Relaxed surfaces of NbTi3C4 (Pm-3m)

Miller indices refer to the conventional cell with roughly a = 4.4 Å. A slab's termination, or an adsorbate's site, needn't be the most stable one. Unless it was free, the lattice is the bulk crystal's, which may come from another functional.

A (100) slab (8 C, 2 Nb and 6 Ti atoms), relaxed in r2SCAN with the first 8 atoms held:
16
Lattice="4.3714 0 0 0 4.3714 0 0 0 21.3371" pbc="T T F"
C 2.186 0 6.107
C 0 2.186 6.107
Nb 0 0 6.248
Ti 2.186 2.186 6.25
C 0 0 8.326
Ti 2.186 0 8.326
Ti 0 2.186 8.326
C 2.186 2.186 8.326
Nb 0 0 10.49
C 2.186 0 10.517
C 0 2.186 10.517
Ti 2.186 2.186 10.502
Ti 2.186 0 12.605
Ti 0 2.186 12.605
C 0 0 12.73
C 2.186 2.186 12.684

A (100) slab (8 C, 2 Nb and 6 Ti atoms), relaxed in r2SCAN with the first 8 atoms held:
16
Lattice="4.3714 0 0 0 4.3714 0 0 0 21.3371" pbc="T T F"
C 0 0 6.102
C 2.186 2.186 6.147
Ti 2.186 0 6.229
Ti 0 2.186 6.229
Nb 0 0 8.326
C 2.186 0 8.326
C 0 2.186 8.326
Ti 2.186 2.186 8.326
C 0 0 10.538
Ti 2.186 0 10.48
Ti 0 2.186 10.48
C 2.186 2.186 10.522
Nb 0 0 12.593
Ti 2.186 2.186 12.584
C 2.186 0 12.728
C 0 2.186 12.728

A (100) slab with H added as an adsorbate (16 C, 1 H, 4 Nb and 12 Ti atoms), relaxed in r2SCAN with the first 16 atoms held:
33
Lattice="4.3714 4.3714 0 -4.3714 4.3714 0 0 0 21.3371" pbc="T T F"
C 0 2.186 6.107
C -2.186 4.371 6.107
C 2.186 4.371 6.107
C 0 6.557 6.107
Nb 0 0 6.248
Nb 0 4.371 6.248
Ti -2.186 2.186 6.25
Ti 2.186 2.186 6.25
C 0 0 8.326
C -2.186 2.186 8.326
Ti 0 2.186 8.326
C 2.186 2.186 8.326
Ti -2.186 4.371 8.326
C 0 4.371 8.326
Ti 2.186 4.371 8.326
Ti 0 6.557 8.326
Nb 0 0 10.481
Ti -2.185 2.186 10.462
C 0.004 2.186 10.524
Ti 2.186 2.186 10.49
C -2.185 4.375 10.524
Nb 0 4.372 10.481
C 2.186 4.368 10.524
C -0.003 6.558 10.524
Ti -0.04 2.187 12.585
Ti -2.185 4.331 12.585
Ti 2.187 4.413 12.586
Ti 0.042 6.558 12.586
C 0.001 0.001 12.736
C -2.184 2.187 12.689
C 2.187 2.187 12.74
C 0.001 4.373 12.736
H 2.176 2.176 13.858

A (100) slab with H added as an adsorbate (16 C, 1 H, 4 Nb and 12 Ti atoms), relaxed in r2SCAN with the first 16 atoms held:
33
Lattice="4.3714 4.3714 0 -4.3714 4.3714 0 0 0 21.3371" pbc="T T F"
C 0 0 6.102
C -2.186 2.186 6.147
C 2.186 2.186 6.147
C 0 4.371 6.102
Ti 0 2.186 6.229
Ti -2.186 4.371 6.229
Ti 2.186 4.371 6.229
Ti 0 6.557 6.229
Nb 0 0 8.326
Ti -2.186 2.186 8.326
C 0 2.186 8.326
Ti 2.186 2.186 8.326
C -2.186 4.371 8.326
Nb 0 4.371 8.326
C 2.186 4.371 8.326
C 0 6.557 8.326
C 0.001 0.004 10.54
C -2.179 2.186 10.528
Ti -0.001 2.186 10.47
C 2.178 2.185 10.529
Ti -2.185 4.372 10.476
C 0.001 4.367 10.54
Ti 2.186 4.371 10.475
Ti 0 6.556 10.462
Nb 0.003 4.418 12.574
Ti -2.16 6.557 12.568
Ti 2.166 6.557 12.567
Nb 0.003 8.695 12.573
C -2.181 4.373 12.723
C 2.191 4.371 12.723
C 0.003 6.558 12.743
C 0.003 2.188 12.829
H -0.038 2.147 13.948
